Relaxed surfaces of AuO4Sc2Li2Cl (R-3m)

Miller indices refer to the conventional cell with roughly a = 3.3 Å, c = 39.8 Å. A slab's termination, or an adsorbate's site, needn't be the most stable one. Unless it was free, the lattice is the bulk crystal's, which may come from another functional.

A (0001) slab (2 Au, 2 Cl, 4 Li, 8 O and 4 Sc atoms), relaxed in r2SCAN:
20
Lattice="3.2096 0 0 0 5.5591 0 0 0 28.9552" pbc="T T F"
Cl 0 5.103 7.468
Li 1.605 0.355 8.759
Li 0 3.616 9.148
O 1.605 4.589 10.326
O 0 1.897 10.351
Sc 0 0.01 11.398
Sc 1.605 2.767 11.459
O 1.605 0.9 12.423
O 0 3.733 12.437
Au 1.605 0.927 14.478
Au 0 3.706 14.478
O 1.605 0.953 16.532
O 0 3.68 16.518
Sc 1.605 4.645 17.497
Sc 0 1.843 17.557
O 1.605 2.824 18.629
O 0 5.515 18.604
Li 0 3.796 19.807
Li 1.605 1.498 20.196
Cl 0 2.309 21.487

A (0001) slab (1 Au, 1 Cl, 2 Li, 4 O and 2 Sc atoms), relaxed in r2SCAN with the first 3 atoms held:
10
Lattice="3.2096 0 0 -1.6048 2.7796 0 0 0 26.9071" pbc="T T F"
O 0 1.853 11.593
Li 0 0 12.939
Cl 1.605 0.927 14.478
Au 0 0 7.34
O 0 0 9.498
Sc 1.605 0.927 10.515
Li 0 1.853 16.215
O 0 0 17.319
Sc 1.605 0.927 18.573
O 0 1.853 19.392
